Relaxed structures: Fr3HF2

In Fr3HF2, a fraction x of the Fr atoms was replaced by Cs. Every composition used one cell of 12 atoms with 6 of these sites, and the atoms and the lattice relaxed.

Fr3HF2 (P-3m1), relaxed in r2SCAN:
{"group": "P-3m1", "cell": {"a": 4.419, "c": 10.897}, "sites": [["F", "2d", "1/3", "2/3", 0.1613], ["Fr", "1a", 0, 0, 0], ["Fr", "2d", "1/3", "2/3", 0.678], ["H", "1b", 0, 0, 0.5]]}

Fr2CsHF2 (C2/m), relaxed in PBEsol:
{"group": "C2/m", "cell": {"a": 22.605, "b": 4.332, "c": 7.505, "beta": 109.38}, "sites": [["Cs", "4i", 0.0877, 0.5, 0.2541], ["F", "4i", 0.1666, 0, 0.4935], ["F", "4i", 0.1685, 0.5, 0.0083], ["Fr", "4i", 0.0877, 0, 0.7547], ["Fr", "4i", 0.2491, 0.5, 0.7483], ["H", "2a", 0, 0, 0], ["H", "2d", 0, 0.5, 0.5]]}

Fr3Cs3H2F4 (C2/m), relaxed in PBEsol:
{"group": "C2/m", "cell": {"a": 22.511, "b": 4.313, "c": 7.469, "beta": 109.37}, "sites": [["Cs", "2a", 0, 0, 0], ["Cs", "4i", 0.1607, 0, 0.8286], ["F", "4i", 0.0805, 0.5, 0.9158], ["F", "4i", 0.0816, 0, 0.4128], ["Fr", "2d", 0, 0.5, 0.5], ["Fr", "4i", 0.1631, 0.5, 0.3284], ["H", "4i", 0.2483, 0.5, 0.7574]]}

FrCs5H2F4 (C2/m), relaxed in PBEsol:
{"group": "C2/m", "cell": {"a": 22.354, "b": 4.284, "c": 7.421, "beta": 109.38}, "sites": [["Cs", "2a", 0, 0, 0], ["Cs", "4i", 0.1617, 0, 0.4942], ["Cs", "4i", 0.1627, 0.5, 0.9969], ["F", "4i", 0.0815, 0.5, 0.244], ["F", "4i", 0.0829, 0, 0.7538], ["Fr", "2d", 0, 0.5, 0.5], ["H", "4i", 0.2493, 0.5, 0.7467]]}

Cs3HF2 (P-3m1), relaxed in PBEsol:
{"group": "P-3m1", "cell": {"a": 4.265, "c": 10.503}, "sites": [["Cs", "1a", 0, 0, 0], ["Cs", "2d", "1/3", "2/3", 0.3233], ["F", "2d", "1/3", "2/3", 0.8383], ["H", "1b", 0, 0, 0.5]]}
